Relaxed structures: WZn6

One point defect at a time was put into WZn6: W vacancy; Zn-on-W antisite. The perfect cell has 28 atoms. Its lattice was held, and the atoms relaxed.

WZn6 (Fm-3m), relaxed in r2SCAN (our DFT code):
{"group": "Fm-3m", "cell": {"a": 7.616}, "sites": [["W", "4a", 0, 0, 0], ["Zn", "24d", 0, 0.25, 0.25]]}

WZn6 (Fm-3m), relaxed in r2SCAN+D3(BJ)-ATM (our DFT code):
{"group": "Fm-3m", "cell": {"a": 7.588}, "sites": [["W", "4a", 0, 0, 0], ["Zn", "24d", 0, 0.25, 0.25]]}

A neutral W vacancy in WZn6 (Fm-3m), 28-atom cell, relaxed in r2SCAN (our DFT code):
{"group": "Pm-3m", "cell": {"a": 7.616}, "sites": [["W", "3c", 0, 0.5, 0.5], ["Zn", "12i", 0, 0.2498, 0.2498], ["Zn", "12j", 0.2487, 0.2487, 0.5]]}

A neutral W vacancy in WZn6 (Fm-3m), 28-atom cell, relaxed in PBEsol (VASP):
{"group": "Pm-3m", "cell": {"a": 7.586}, "sites": [["W", "3c", 0, 0.5, 0.5], ["Zn", "12i", 0, 0.2496, 0.2496], ["Zn", "12j", 0.2489, 0.2489, 0.5]]}

A neutral W vacancy in WZn6 (Fm-3m), 28-atom cell, relaxed in LDA (our DFT code):
{"group": "Pm-3m", "cell": {"a": 7.491}, "sites": [["W", "3c", 0, 0.5, 0.5], ["Zn", "12i", 0, 0.249, 0.249], ["Zn", "12j", 0.2486, 0.2486, 0.5]]}

A neutral Zn-on-W antisite in WZn6 (Fm-3m), 28-atom cell, relaxed in r2SCAN (our DFT code):
{"group": "Pm-3m", "cell": {"a": 7.616}, "sites": [["W", "3c", 0, 0.5, 0.5], ["Zn", "1a", 0, 0, 0], ["Zn", "12i", 0, 0.2539, 0.2539], ["Zn", "12j", 0.2486, 0.2486, 0.5]]}

A neutral Zn-on-W antisite in WZn6 (Fm-3m), 28-atom cell, relaxed in PBEsol (VASP):
{"group": "Pm-3m", "cell": {"a": 7.586}, "sites": [["W", "3c", 0, 0.5, 0.5], ["Zn", "1a", 0, 0, 0], ["Zn", "12i", 0, 0.2537, 0.2537], ["Zn", "12j", 0.2488, 0.2488, 0.5]]}

A neutral Zn-on-W antisite in WZn6 (Fm-3m), 28-atom cell, relaxed in LDA (our DFT code):
{"group": "Pm-3m", "cell": {"a": 7.491}, "sites": [["W", "3c", 0, 0.5, 0.5], ["Zn", "1a", 0, 0, 0], ["Zn", "12i", 0, 0.2531, 0.2531], ["Zn", "12j", 0.2484, 0.2484, 0.5]]}

A neutral Zn-on-W antisite in WZn6 (Fm-3m), 28-atom cell, relaxed in r2SCAN+D3(BJ)-ATM (our DFT code):
{"group": "Pm-3m", "cell": {"a": 7.588}, "sites": [["W", "3c", 0, 0.5, 0.5], ["Zn", "1a", 0, 0, 0], ["Zn", "12i", 0, 0.2537, 0.2537], ["Zn", "12j", 0.2486, 0.2486, 0.5]]}
